Relaxed structures from a DFT study of an O vacancy near the interface of amorphous SiO2 on amorphous InGaZnO4

They can include metastable forms and reference structures, such as a clean host or a free molecule. Learned potentials proposed many of the starting structures, and made any amorphous part.

A periodic cell (Ga20In20O149Si35Zn20, charge +1, net moment 1 μB), relaxed in r2SCAN:
244
Lattice="11 0 0 0 11 0 0 0 26.3236" pbc="T T T"
Si 9.321 10.096 0.131
O 4.763 10.299 0.056
O 7.63 9.98 0.208
O 6.727 1.9 0.412
O 9.774 0.562 0.487
O 1.549 7.485 0.525
Zn 8.841 2.159 0.611
O 4.651 3.752 0.579
Zn 0.446 5.794 0.597
Ga 6.28 0.167 0.745
O 2.164 2.518 0.743
O 2.116 10.441 0.823
In 5.403 5.802 0.921
O 9.538 6.031 1.002
O 6.63 7.48 1.162
O 10.005 9.04 1.188
In 8.618 7.583 1.897
Ga 0.913 8.726 1.907
Zn 2.999 3.889 1.982
In 1.885 1.011 2.202
O 9.047 3.234 2.2
O 1.055 4.738 2.21
O 6.034 10.794 2.508
O 4.297 5.415 2.679
Zn 4.6 9.387 2.714
O 2.707 8.465 2.845
Ga 10.687 3.617 2.882
O 10.963 7.483 3.1
O 0.726 10.261 3.142
O 5.996 2.847 3.185
O 0.469 2.036 3.377
O 3.491 10.941 3.355
Zn 7.851 2.485 3.471
O 3.14 2.555 3.459
Zn 3.658 6.997 3.75
O 8.153 8.553 3.679
Ga 5.541 4.518 3.788
O 7.002 5.634 3.919
Zn 0.799 5.91 3.899
Zn 7.39 10.292 3.869
In 5.016 1.216 4.021
O 8.542 0.831 4.24
Ga 2.228 9.844 4.167
O 5.126 8.229 4.28
O 10.353 4.532 4.524
In 10.623 0.606 4.663
In 9.944 8.162 4.796
O 2.408 6.138 4.944
Zn 6.824 7.414 4.869
Ga 2.518 2.212 5.166
O 6.159 10.905 5.299
O 1.724 0.562 5.429
In 8.388 4.948 5.378
O 4.752 4.584 5.456
O 7.276 3.162 5.607
O 2.629 9.008 5.721
O 10.565 9.83 5.763
O 4.216 1.888 5.931
O 8.566 6.964 5.869
Zn 5.026 9.32 5.981
O 0.171 6.982 6.124
O 10.081 1.853 6.327
O 1.843 3.551 6.318
Zn 10.832 3.65 6.337
Ga 3.144 4.981 6.288
In 7.891 1.227 6.357
Ga 1.878 7.516 6.507
Ga 5.631 3.516 6.734
O 6.201 7.961 6.977
O 9.413 4.775 7.313
In 1.97 10.477 7.272
O 2.998 6.383 7.455
Ga 9.993 6.615 7.533
O 8.162 10.508 7.498
Ga 4.478 0.975 7.647
O 6.109 1.837 7.619
Zn 10.023 9.807 7.621
O 4.222 10.152 7.577
O 6.56 4.917 7.687
O 3.982 3.895 7.903
Ga 7.51 8.834 7.919
O 1.533 8.601 8.174
O 2.721 1.256 8.267
Zn 10.325 1.639 8.343
O 9.206 8.114 8.313
Ga 2.347 3.047 8.408
Zn 5.651 6.611 8.356
O 8.463 2.227 8.484
O 0.28 10.973 8.492
Ga 7.951 4.037 8.594
O 0.519 3.221 8.789
O 0.332 6.128 8.823
Ga 6.787 1.492 9.41
In 2.261 6.96 9.398
O 4.34 7.634 9.488
O 6.849 9.127 9.637
O 5.019 0.713 9.696
Ga 10.761 4.648 9.717
In 4.749 9.616 9.724
Zn 4.803 4.118 9.792
O 6.582 3.312 9.949
O 8.922 4.809 9.993
Zn 0.868 9.607 9.969
O 3.072 3.057 10.243
O 6.289 6.137 10.432
O 3.477 5.563 10.576
O 2.766 10.109 10.667
In 3.062 1.115 10.822
O 7.671 0.762 10.859
In 8.363 9.74 10.904
O 10.355 10.361 10.979
O 1.357 7.98 11.089
Ga 7.918 5.836 11.232
Ga 4.769 6.756 11.285
O 0.501 4.926 11.389
Zn 2.343 4.296 11.529
O 9.846 2.48 11.646
O 9.002 7.239 11.696
In 7.802 2.713 11.775
Ga 10.686 0.869 12.003
O 4.742 8.523 12.021
O 1.316 1.748 12.233
O 5.81 2.483 12.429
In 0.118 6.881 12.365
O 7.569 4.646 12.602
In 2.685 8.964 12.68
O 3.719 0.819 12.809
Zn 10.727 3.724 12.815
O 7.578 9.484 12.824
O 4.517 5.723 13.069
Si 5.105 1.407 13.43
O 2.157 6.912 13.405
O 2.382 4.227 13.491
Zn 8.491 7.882 13.521
Ga 5.752 9.166 13.518
O 9.941 0.084 13.556
O 10.318 5.404 13.717
O 10.377 8.371 13.735
O 5.989 0.11 13.788
Zn 7.944 0.174 13.809
In 5.846 4.184 13.813
O 1.354 10.121 13.75
Si 3.08 5.683 13.913
In 2.415 2.095 14.049
O 8.107 2.12 14.072
Si 10.846 9.846 14.214
O 6.61 7.66 14.306
O 4.088 9.206 14.501
O 4.591 2.456 14.571
Si 9.353 2.572 14.996
Si 9.771 5.467 15.237
O 8.614 6.611 15.373
O 6.354 5.189 15.466
O 3.404 5.694 15.497
Si 6.953 6.65 15.548
O 9.133 4.03 15.642
O 10.399 9.979 15.785
O 1.87 1.989 15.957
O 9.8 1.539 16.144
Si 4.04 9.674 16.07
O 0.021 5.76 16.186
O 5.388 10.527 16.319
O 2.741 10.554 16.433
O 7.905 10.83 16.429
Si 9.52 0.012 16.659
O 6.574 7.354 16.947
O 4.37 3.75 16.987
Si 3.568 5.136 17.018
Si 2.391 1.001 17.114
O 4.144 8.432 17.085
Si 6.511 0.199 17.235
O 6.249 1.799 17.306
O 2.075 4.948 17.634
Si 0.573 5.549 17.679
Si 5.228 7.501 17.845
O 3.72 1.46 17.939
Si 4.915 2.546 17.897
O 4.44 6.102 17.987
O 1.235 0.876 18.229
O 9.862 10.806 18.209
O 0.587 7.033 18.32
O 10.575 4.587 18.519
O 6.508 10.598 18.737
Si 10.886 0.723 19.081
O 10.071 2.105 19.286
O 5.768 8.118 19.25
O 5.322 3.11 19.364
O 2.624 8.125 19.624
Si 10.335 3.609 19.786
Si 1.179 7.406 19.762
Si 5.896 9.626 19.878
O 4.369 9.985 20.303
O 3.12 4.006 20.43
O 0.238 0.055 20.496
O 0.192 8.421 20.536
Si 4.705 3.859 20.648
O 1.365 6.043 20.596
O 0.656 3.531 20.697
O 9.111 4.142 20.725
O 5.257 5.375 20.851
Si 3.359 8.862 20.873
Si 1.786 4.579 21.108
O 6.746 9.755 21.238
Si 0.626 9.754 21.363
O 2.21 9.639 21.706
O 4.088 7.695 21.75
O 4.989 3.008 21.991
Si 5.029 6.416 22.072
Si 8.831 3.976 22.312
O 6.505 6.946 22.419
O 7.55 3.039 22.559
O 1.937 4.701 22.703
O 6.086 0.825 22.841
O 10.861 9.823 22.762
Si 6.773 10.359 22.765
O 8.921 8.043 22.871
Si 6.114 2.422 22.989
O 10.172 3.425 23.023
O 8.554 5.413 23.077
O 8.354 10.61 23.078
Si 7.863 6.894 23.249
O 4.382 5.573 23.327
Si 9.451 9.486 23.429
O 6.116 9.363 23.833
Si 2.935 5.066 23.905
O 5.759 2.862 24.514
Si 10.583 3.437 24.596
O 2.366 6.355 24.721
O 0.753 2.351 24.835
O 2.983 3.708 24.808
O 7.574 6.944 24.854
O 9.694 9.451 25.016
O 3.007 0.933 25.142
O 2.832 9.092 25.083
O 10.915 4.928 25.19
O 9.146 3.166 25.342
Si 2.261 2.378 25.445
In 8.709 5.268 25.631
In 6.179 8.47 25.648
Si 2.75 7.58 25.713
Si 3.159 10.48 25.903
Si 5.946 3.21 26.084
O 4.303 7.286 26.194
O 6.873 4.553 26.292

A periodic cell (Ga20In20O149Si35Zn20), relaxed in r2SCAN:
244
Lattice="11 0 0 0 11 0 0 0 26.3236" pbc="T T T"
O 6.875 4.558 0
O 4.78 10.307 0.026
Si 9.331 10.089 0.12
O 7.638 9.975 0.189
O 6.727 1.897 0.419
O 9.775 0.557 0.475
O 1.538 7.485 0.541
Zn 8.839 2.153 0.628
O 4.647 3.754 0.591
Zn 0.444 5.781 0.604
Ga 6.29 0.159 0.747
O 2.163 2.519 0.741
O 2.149 10.462 0.828
In 5.399 5.805 0.954
O 9.538 6.03 1
O 6.636 7.478 1.159
O 10.01 9.03 1.178
In 8.628 7.577 1.907
Ga 0.895 8.698 1.946
Zn 2.983 3.879 1.998
In 1.892 1.007 2.215
O 9.023 3.223 2.213
O 1.036 4.722 2.215
O 6.035 10.763 2.501
O 4.274 5.397 2.693
Zn 4.595 9.364 2.729
Ga 10.666 3.598 2.894
O 2.689 8.445 2.861
O 10.937 7.465 3.13
O 0.729 10.247 3.139
O 5.978 2.814 3.183
O 0.438 2.006 3.357
O 3.498 10.914 3.365
O 3.121 2.529 3.465
Zn 7.842 2.486 3.516
O 8.157 8.55 3.67
Ga 5.521 4.482 3.796
Zn 3.629 6.974 3.773
O 6.988 5.587 3.896
Zn 0.777 5.883 3.916
Zn 7.392 10.278 3.876
In 5.022 1.182 4.036
Ga 2.221 9.835 4.186
O 8.541 0.811 4.252
O 5.111 8.196 4.275
O 10.331 4.52 4.526
In 10.624 0.574 4.668
Zn 6.804 7.383 4.827
In 9.916 8.119 4.851
O 2.382 6.116 4.964
Ga 2.537 2.187 5.192
O 6.149 10.86 5.3
O 1.738 0.532 5.419
In 8.358 4.941 5.414
O 4.742 4.557 5.465
O 7.277 3.124 5.593
O 2.623 8.971 5.729
O 8.487 6.961 5.839
O 10.6 9.79 5.766
O 4.242 1.87 5.941
Zn 5.03 9.28 5.999
O 0.142 6.938 6.193
O 10.097 1.834 6.317
O 1.841 3.529 6.306
Zn 10.84 3.636 6.335
Ga 3.136 4.949 6.311
In 7.909 1.201 6.38
Ga 1.861 7.487 6.528
Ga 5.619 3.476 6.749
O 6.171 7.913 6.988
O 9.427 4.75 7.306
In 1.992 10.446 7.276
O 8.189 10.43 7.439
O 2.975 6.349 7.47
O 6.128 1.793 7.634
Zn 10.051 9.757 7.643
O 4.224 10.119 7.59
Ga 4.496 0.939 7.683
O 6.585 4.878 7.659
Ga 10.061 6.536 7.668
O 3.988 3.873 7.919
Ga 7.519 8.771 7.885
O 2.739 1.232 8.24
O 1.53 8.564 8.199
Zn 10.356 1.614 8.33
O 9.214 8.057 8.315
Zn 5.656 6.573 8.388
O 8.484 2.183 8.466
Ga 2.373 3.006 8.472
O 0.311 10.951 8.464
Ga 7.961 4 8.599
O 0.538 3.182 8.8
O 0.352 6.027 8.945
Ga 6.82 1.441 9.442
In 2.269 6.915 9.428
O 4.328 7.597 9.509
O 6.84 9.077 9.595
O 5.039 0.676 9.714
Ga 10.753 4.514 9.843
In 4.754 9.573 9.75
O 6.616 3.279 9.926
Zn 4.827 4.076 9.856
O 8.918 4.873 9.945
Zn 0.918 9.604 9.992
O 3.117 3.017 10.267
O 6.262 6.087 10.419
O 3.474 5.528 10.61
O 2.828 10.088 10.742
O 10.296 10.303 10.83
O 7.708 0.701 10.886
In 8.356 9.587 10.898
In 3.141 1.095 10.957
O 1.371 7.967 11.105
Ga 7.908 5.844 11.218
Ga 4.766 6.715 11.331
O 9.802 2.58 11.426
O 0.509 4.84 11.49
Zn 2.376 4.244 11.572
O 8.947 7.296 11.65
Ga 10.527 0.901 11.735
In 7.75 2.713 11.796
O 1.243 1.562 11.945
O 4.755 8.492 12.041
O 5.706 2.527 12.347
In 0.126 6.851 12.351
O 7.574 4.674 12.6
In 2.682 8.916 12.729
O 7.576 9.477 12.828
Zn 10.685 3.658 12.929
O 3.583 1.138 13.045
O 4.565 5.733 13.098
O 9.938 0.115 13.373
O 2.175 6.866 13.404
Si 5.095 1.548 13.521
O 2.474 4.166 13.508
Zn 8.508 7.889 13.546
Ga 5.752 9.2 13.518
O 5.91 0.138 13.616
Zn 7.891 0.236 13.639
O 10.397 8.416 13.624
O 10.216 5.509 13.683
O 1.368 10.179 13.743
In 1.844 2.004 13.949
In 5.945 4.221 13.912
Si 3.114 5.638 13.919
O 8.191 2.128 13.957
Si 10.822 9.906 14.089
O 6.639 7.747 14.38
O 4.083 9.23 14.511
O 5.096 2.522 14.787
Si 9.509 2.616 14.817
Si 9.746 5.484 15.224
O 8.641 6.672 15.45
O 3.411 5.704 15.508
O 9.117 4.027 15.55
O 6.36 5.303 15.551
Si 6.983 6.745 15.625
O 10.33 10.014 15.646
O 2.036 2.078 15.93
O 9.867 1.571 16.012
Si 4.059 9.744 16.067
O 0.03 5.721 16.159
O 5.398 10.632 16.262
O 2.746 10.595 16.448
O 7.913 10.896 16.427
Si 9.53 0.078 16.558
Si 3.582 5.166 17.029
O 6.611 7.449 17.027
Si 2.455 1.069 17.098
O 4.41 3.803 17.061
O 4.193 8.533 17.118
Si 6.524 0.245 17.225
O 6.313 1.839 17.396
O 2.086 4.962 17.645
Si 0.579 5.546 17.654
Si 4.963 2.58 17.927
Si 5.234 7.558 17.877
O 3.777 1.482 17.954
O 4.422 6.173 17.985
O 9.941 10.849 18.094
O 1.28 0.997 18.205
O 0.59 7.037 18.293
O 10.579 4.603 18.519
O 6.48 10.574 18.705
Si 10.919 0.761 19.011
O 10.071 2.116 19.272
O 5.733 8.126 19.321
O 5.344 3.123 19.416
O 2.616 8.146 19.618
Si 1.176 7.412 19.736
Si 10.33 3.618 19.775
Si 5.876 9.654 19.887
O 4.351 10.018 20.327
O 0.252 0.05 20.415
O 3.109 4.001 20.443
O 0.176 8.418 20.512
O 1.37 6.055 20.581
O 0.639 3.549 20.707
Si 4.694 3.874 20.673
O 9.101 4.14 20.718
O 5.226 5.398 20.866
Si 3.341 8.883 20.874
Si 1.777 4.594 21.107
O 6.734 9.809 21.241
Si 0.603 9.767 21.317
O 2.179 9.648 21.699
O 4.063 7.721 21.766
O 4.968 3.039 22.03
Si 5.009 6.444 22.081
Si 8.821 3.981 22.305
O 6.491 6.965 22.42
O 7.538 3.047 22.559
O 1.929 4.732 22.703
O 10.816 9.865 22.704
Si 6.748 10.378 22.779
O 6.061 0.843 22.874
O 8.905 8.059 22.866
Si 6.102 2.442 23.009
O 10.155 3.429 23.027
O 8.545 5.425 23.058
O 8.325 10.626 23.11
Si 7.854 6.904 23.242
O 4.371 5.603 23.344
Si 9.437 9.504 23.418
O 6.092 9.362 23.83
Si 2.925 5.082 23.911
O 5.766 2.889 24.533
Si 10.573 3.439 24.598
O 2.354 6.363 24.74
O 0.75 2.358 24.832
O 2.976 3.719 24.805
O 7.57 6.943 24.849
O 9.719 9.458 25
O 3.009 0.943 25.129
O 2.829 9.096 25.094
O 10.906 4.932 25.187
Si 2.259 2.385 25.445
O 9.142 3.165 25.354
In 8.699 5.27 25.636
In 6.171 8.47 25.65
Si 2.742 7.587 25.734
Si 3.171 10.493 25.899
Si 5.947 3.215 26.107
O 4.294 7.289 26.218

A periodic cell (Ga20In20O149Si35Zn20, charge +1, net moment 1 μB), relaxed in r2SCAN:
244
Lattice="11 0 0 0 11 0 0 0 26.3236" pbc="T T T"
Si 9.307 10.085 0.146
O 4.748 10.293 0.052
O 7.617 9.986 0.218
O 6.72 1.898 0.396
O 9.779 0.553 0.465
O 1.548 7.478 0.514
Zn 8.838 2.145 0.591
O 4.64 3.754 0.563
Zn 0.458 5.785 0.589
Ga 6.259 0.17 0.734
O 2.148 2.508 0.728
O 2.096 10.428 0.809
In 5.404 5.802 0.933
O 9.556 6.015 1.013
O 6.652 7.464 1.157
O 9.992 9.039 1.208
In 8.632 7.556 1.923
Ga 0.902 8.723 1.902
Zn 2.991 3.89 1.965
In 1.869 1.005 2.188
O 9.058 3.231 2.169
O 1.06 4.74 2.203
O 6.008 10.805 2.496
O 4.279 5.419 2.673
Zn 4.572 9.392 2.697
O 2.678 8.466 2.841
Ga 10.687 3.623 2.869
O 10.942 7.482 3.095
O 0.704 10.264 3.14
O 5.987 2.868 3.163
O 3.467 10.942 3.345
O 0.479 2.051 3.388
Zn 7.84 2.502 3.433
O 3.133 2.553 3.43
Zn 3.639 7 3.743
O 8.137 8.557 3.683
Ga 5.531 4.533 3.782
Zn 7.372 10.297 3.84
O 6.99 5.658 3.901
Zn 0.79 5.918 3.897
In 4.997 1.232 3.988
O 8.529 0.841 4.196
Ga 2.208 9.848 4.165
O 5.107 8.238 4.256
O 10.346 4.537 4.511
In 10.604 0.613 4.646
In 9.937 8.185 4.792
O 2.397 6.142 4.944
Zn 6.81 7.43 4.866
Ga 2.473 2.215 5.125
In 8.385 4.963 5.348
O 6.15 10.923 5.28
O 1.696 0.561 5.429
O 4.735 4.595 5.449
O 7.27 3.185 5.587
O 2.607 9.012 5.718
O 10.508 9.858 5.776
O 4.174 1.89 5.884
O 8.566 6.971 5.873
Zn 5.005 9.329 5.947
O 0.162 7.002 6.11
In 7.869 1.226 6.3
O 10.052 1.857 6.315
O 1.819 3.545 6.311
Zn 10.805 3.654 6.324
Ga 3.121 4.98 6.281
Ga 1.866 7.523 6.518
Ga 5.633 3.545 6.717
O 6.191 7.986 6.951
O 9.396 4.795 7.32
In 1.939 10.482 7.274
O 2.962 6.367 7.468
Ga 9.957 6.654 7.499
O 4.207 10.158 7.547
Ga 4.461 0.98 7.553
O 6.089 1.849 7.555
Zn 9.984 9.842 7.632
O 8.112 10.574 7.562
O 6.549 4.951 7.662
O 3.96 3.884 7.891
Ga 7.485 8.863 7.912
O 1.531 8.616 8.185
O 2.729 1.261 8.271
Zn 10.297 1.647 8.326
Zn 5.637 6.625 8.321
O 9.178 8.147 8.307
Ga 2.305 3.051 8.383
O 8.447 2.264 8.476
O 0.254 10.982 8.523
Ga 7.95 4.077 8.554
O 0.481 3.234 8.78
O 0.288 6.184 8.812
Ga 6.805 1.487 9.309
In 2.231 6.978 9.411
O 4.328 7.62 9.468
O 5.054 0.696 9.64
O 6.836 9.122 9.639
Ga 10.748 4.693 9.68
In 4.748 9.598 9.669
Zn 4.747 4.154 9.752
O 6.512 3.319 9.871
O 8.904 4.733 10.044
Zn 0.847 9.672 10.015
O 2.983 3.069 10.254
O 6.313 6.172 10.434
O 3.488 5.571 10.596
In 3.229 1.122 10.693
O 2.769 10.145 10.68
O 7.63 0.807 10.82
In 8.364 9.827 10.853
O 1.337 8.014 11.113
O 10.371 10.443 11.1
Ga 7.925 5.856 11.245
O 0.527 4.966 11.344
Ga 4.782 6.779 11.268
In 7.698 2.813 11.617
Zn 2.369 4.325 11.577
O 9.055 7.199 11.734
O 9.633 2.418 12.006
O 4.71 8.533 12.011
Ga 10.634 0.884 12.228
O 5.766 2.526 12.415
In 0.128 6.877 12.399
O 7.531 4.667 12.614
O 1.026 2.053 12.691
Zn 10.84 3.705 12.718
In 2.651 9.012 12.673
O 3.603 0.969 12.776
O 7.544 9.485 12.771
O 4.546 5.816 13.103
Si 5.044 1.439 13.391
O 2.448 4.314 13.539
O 2.153 6.975 13.457
Zn 8.482 7.918 13.486
Ga 5.737 9.144 13.481
O 9.827 0.049 13.727
O 5.903 0.108 13.67
Zn 7.86 0.194 13.732
O 10.372 5.296 13.734
O 1.274 10.156 13.739
In 5.819 4.218 13.803
O 10.357 8.34 13.832
Si 3.116 5.773 13.951
In 2.449 2.232 14.196
O 6.653 7.672 14.331
Si 10.807 9.824 14.3
O 7.817 2.062 14.444
O 4.091 9.212 14.505
O 4.611 2.455 14.6
Si 9.826 5.437 15.236
O 8.654 6.549 15.383
Si 8.847 2.489 15.523
O 6.402 5.166 15.476
O 3.455 5.756 15.537
Si 6.998 6.634 15.553
O 9.217 3.987 15.717
O 10.462 9.959 15.903
O 1.868 2.018 16.091
Si 4.077 9.688 16.069
O 0.067 5.729 16.192
O 5.42 10.569 16.288
O 9.718 1.497 16.381
O 2.779 10.565 16.449
O 7.927 10.721 16.588
Si 9.53 10.895 16.815
O 4.396 3.764 17.002
Si 3.611 5.166 17.046
O 6.632 7.332 16.961
O 4.221 8.46 17.098
Si 2.433 0.989 17.183
Si 6.507 0.188 17.278
O 6.322 1.817 17.301
O 2.12 4.982 17.663
Si 0.602 5.539 17.696
Si 4.965 2.559 17.9
Si 5.29 7.51 17.858
O 3.796 1.446 17.959
O 4.492 6.118 18.017
O 1.311 0.799 18.325
O 0.557 7.023 18.338
O 9.931 10.711 18.349
O 10.619 4.537 18.507
O 6.422 10.647 18.79
Si 10.956 0.679 19.173
O 10.128 2.063 19.303
O 5.821 8.127 19.265
O 5.375 3.117 19.364
O 2.609 8.107 19.64
Si 10.385 3.575 19.792
Si 1.157 7.401 19.779
Si 5.886 9.624 19.924
O 3.163 4.048 20.409
O 4.357 9.941 20.356
O 0.3 0.064 20.61
O 1.336 6.027 20.598
O 0.186 8.427 20.56
O 0.711 3.502 20.694
Si 4.741 3.851 20.653
O 9.147 4.112 20.703
O 5.333 5.343 20.88
Si 3.354 8.806 20.907
Si 1.817 4.579 21.104
O 6.758 9.765 21.262
Si 0.648 9.724 21.435
O 4.084 7.623 21.749
O 2.224 9.562 21.776
O 4.985 2.968 21.98
Si 5.06 6.38 22.095
Si 8.84 3.965 22.291
O 6.512 6.963 22.439
O 7.551 3.034 22.523
O 1.972 4.701 22.694
O 10.885 9.785 22.831
Si 6.793 10.358 22.793
O 6.106 0.821 22.875
O 8.931 8.033 22.865
Si 6.123 2.42 22.989
O 10.178 3.414 23.005
O 8.561 5.405 23.031
O 8.378 10.602 23.092
Si 7.882 6.879 23.248
O 4.417 5.533 23.345
Si 9.454 9.461 23.458
Si 2.957 5.045 23.912
O 6.134 9.358 23.852
O 5.773 2.889 24.503
Si 10.578 3.428 24.582
O 2.388 6.336 24.722
O 0.744 2.337 24.817
O 2.983 3.681 24.796
O 7.599 6.918 24.852
O 9.664 9.402 25.044
O 2.993 0.915 25.127
O 2.83 9.077 25.072
O 10.914 4.917 25.18
O 9.136 3.157 25.319
Si 2.249 2.358 25.433
In 8.713 5.254 25.656
Si 2.756 7.57 25.713
In 6.198 8.454 25.66
Si 3.147 10.466 25.895
Si 5.942 3.215 26.081
O 4.31 7.286 26.198
O 6.875 4.549 26.309

A periodic cell (Ga20In20O149Si35Zn20, charge +2), relaxed in r2SCAN:
244
Lattice="11 0 0 0 11 0 0 0 26.3236" pbc="T T T"
Si 9.333 10.112 0.119
O 4.771 10.314 0.057
O 7.639 9.989 0.199
O 6.737 1.917 0.421
O 9.784 0.575 0.491
O 1.565 7.501 0.519
Zn 8.86 2.178 0.6
O 4.655 3.764 0.575
Zn 0.445 5.815 0.592
Ga 6.299 0.179 0.737
O 2.167 2.523 0.734
O 2.121 10.432 0.818
In 5.416 5.823 0.896
O 9.533 6.06 0.983
O 6.605 7.528 1.174
O 10.021 9.059 1.179
In 8.604 7.618 1.855
Ga 0.95 8.755 1.879
Zn 3.042 3.898 1.95
In 1.931 1.016 2.189
O 9.128 3.228 2.204
O 1.098 4.755 2.2
O 6.076 10.801 2.508
O 4.354 5.43 2.681
Zn 4.654 9.382 2.704
O 2.779 8.474 2.836
Ga 10.756 3.623 2.891
O 0.039 7.503 3.082
O 0.775 10.273 3.146
O 6.066 2.866 3.192
O 3.534 10.953 3.345
O 0.572 2.067 3.436
O 3.212 2.571 3.43
Zn 7.913 2.489 3.451
Zn 3.722 7.006 3.745
O 8.194 8.561 3.673
Ga 5.598 4.537 3.783
O 7.069 5.637 3.929
Zn 0.869 5.931 3.873
Zn 7.439 10.306 3.864
In 5.066 1.23 3.984
O 8.594 0.842 4.236
Ga 2.287 9.839 4.152
O 5.194 8.235 4.304
O 10.419 4.541 4.537
In 10.676 0.611 4.659
In 10 8.168 4.758
O 2.469 6.143 4.939
Zn 6.899 7.417 4.856
Ga 2.538 2.217 5.113
O 6.214 10.938 5.313
In 8.457 4.943 5.377
O 1.772 0.566 5.452
O 4.824 4.605 5.466
O 7.335 3.176 5.639
O 2.68 9.02 5.718
O 10.556 9.844 5.75
O 4.253 1.899 5.881
O 8.637 6.957 5.868
Zn 5.123 9.309 5.988
O 0.228 7.006 6.098
In 7.938 1.228 6.346
O 10.128 1.863 6.323
O 1.909 3.542 6.321
Zn 10.89 3.656 6.333
Ga 3.202 4.985 6.277
Ga 1.936 7.518 6.489
Ga 5.706 3.547 6.743
O 6.299 8.004 7.047
In 2.045 10.476 7.276
O 9.47 4.788 7.364
Ga 4.566 0.959 7.503
O 3.036 6.38 7.452
Ga 10.026 6.654 7.485
O 6.148 1.86 7.639
Zn 10.07 9.829 7.606
O 4.31 10.147 7.58
O 8.204 10.569 7.585
O 6.624 4.924 7.731
O 4.047 3.9 7.903
Ga 7.59 8.877 8.015
O 1.597 8.616 8.168
O 2.864 1.245 8.292
Zn 10.379 1.631 8.316
Zn 5.715 6.606 8.339
O 9.283 8.142 8.315
Ga 2.414 3.039 8.376
O 8.523 2.229 8.485
O 0.345 10.977 8.495
Ga 8.011 4.033 8.633
O 0.583 3.211 8.771
O 0.371 6.181 8.796
Ga 6.903 1.507 9.414
In 2.304 6.995 9.384
O 4.414 7.612 9.465
Ga 10.82 4.681 9.628
In 4.857 9.568 9.717
O 5.213 0.632 9.779
Zn 4.876 4.122 9.774
O 6.977 9.174 9.751
O 6.641 3.302 9.983
Zn 0.881 9.664 9.969
O 9.004 4.662 10.105
O 3.106 3.049 10.241
O 3.502 5.57 10.541
O 6.33 6.09 10.464
In 3.314 1.097 10.666
O 2.808 10.123 10.657
O 7.883 0.903 10.911
O 1.329 8.014 11.08
In 8.417 9.852 11.088
O 10.426 10.471 11.072
O 0.565 4.902 11.312
Ga 7.942 5.741 11.277
Ga 4.798 6.709 11.29
Zn 2.429 4.309 11.513
O 9.015 7.148 11.741
In 7.718 2.658 11.96
O 4.679 8.458 11.998
O 5.628 2.461 12.347
In 0.117 6.841 12.339
Ga 10.896 0.583 12.471
O 1.061 1.989 12.47
In 2.624 9 12.634
O 7.513 4.586 12.67
O 3.507 0.89 12.77
Zn 0.019 3.722 12.78
O 7.499 9.369 12.9
O 4.499 5.67 13.071
O 9.627 2.448 13.214
Si 4.967 1.36 13.355
O 2.155 6.947 13.382
O 2.329 4.273 13.488
Zn 8.425 7.761 13.536
Ga 5.653 9.046 13.494
O 1.057 10.212 13.557
O 9.625 10.79 13.626
O 5.784 10.996 13.561
O 10.389 5.348 13.673
In 5.78 4.08 13.892
Si 3.067 5.719 13.912
O 10.364 8.185 13.861
Zn 7.669 0.032 14.105
In 2.407 2.202 14.141
O 7.477 2.026 14.348
O 6.473 7.563 14.332
Si 10.673 9.69 14.296
O 3.949 9.181 14.464
O 4.536 2.365 14.579
Si 8.976 2.469 14.762
Si 9.733 5.375 15.146
O 8.537 6.5 15.262
O 9.09 3.924 15.422
O 6.28 5.103 15.526
O 3.367 5.7 15.495
Si 6.886 6.563 15.556
O 9.699 1.471 15.829
O 10.395 9.913 15.877
O 1.78 1.968 16.003
Si 3.981 9.661 16.037
O 10.907 5.684 16.179
O 5.332 10.549 16.193
O 7.83 10.797 16.32
O 2.679 10.53 16.42
Si 9.457 0.043 16.577
O 4.286 3.719 16.976
Si 3.509 5.123 17.018
O 6.575 7.277 16.966
Si 2.324 0.967 17.139
O 4.178 8.435 17.053
Si 6.435 0.178 17.174
O 6.183 1.772 17.298
O 2.007 4.927 17.599
Si 0.505 5.537 17.659
Si 5.216 7.469 17.843
O 3.665 1.424 17.943
Si 4.853 2.525 17.897
O 4.383 6.092 17.975
O 9.713 10.943 18.145
O 1.165 0.815 18.242
O 0.567 7.036 18.261
O 10.513 4.617 18.541
O 6.461 10.524 18.644
Si 10.79 0.745 19.07
O 10.027 2.147 19.289
O 5.277 3.104 19.349
O 5.742 8.081 19.252
O 2.601 8.127 19.573
Si 1.16 7.399 19.709
Si 10.29 3.641 19.808
Si 5.87 9.603 19.846
O 4.346 9.982 20.254
O 3.086 3.974 20.432
O 0.091 0.024 20.467
O 1.363 6.037 20.539
O 0.162 8.4 20.489
Si 4.675 3.859 20.642
O 0.617 3.545 20.704
O 9.073 4.176 20.749
O 5.204 5.385 20.821
Si 3.323 8.871 20.827
Si 1.761 4.584 21.097
O 6.728 9.779 21.194
Si 0.571 9.74 21.318
O 2.166 9.671 21.626
O 4.052 7.713 21.721
O 4.989 3.024 21.987
Si 4.993 6.43 22.043
Si 8.811 3.988 22.335
O 6.477 6.942 22.391
O 7.546 3.032 22.578
O 1.909 4.732 22.69
O 10.847 9.784 22.738
Si 6.761 10.366 22.733
O 6.07 0.828 22.826
O 8.887 8.039 22.876
Si 6.102 2.424 22.988
O 10.166 3.45 23.025
O 8.343 10.609 23.045
O 8.517 5.415 23.119
O 4.358 5.588 23.305
Si 7.818 6.903 23.25
Si 9.433 9.483 23.413
O 6.107 9.364 23.799
Si 2.916 5.078 23.889
O 5.748 2.856 24.517
Si 10.584 3.449 24.595
O 2.355 6.364 24.716
O 0.747 2.356 24.831
O 2.973 3.717 24.791
O 7.525 6.958 24.857
O 9.691 9.472 25
O 3.005 0.938 25.14
O 2.845 9.102 25.069
O 10.919 4.938 25.195
O 9.144 3.182 25.337
Si 2.257 2.385 25.432
In 8.709 5.288 25.607
In 6.16 8.498 25.629
Si 2.755 7.588 25.697
Si 3.166 10.486 25.893
Si 5.95 3.218 26.081
O 4.309 7.292 26.169
O 6.879 4.562 26.288
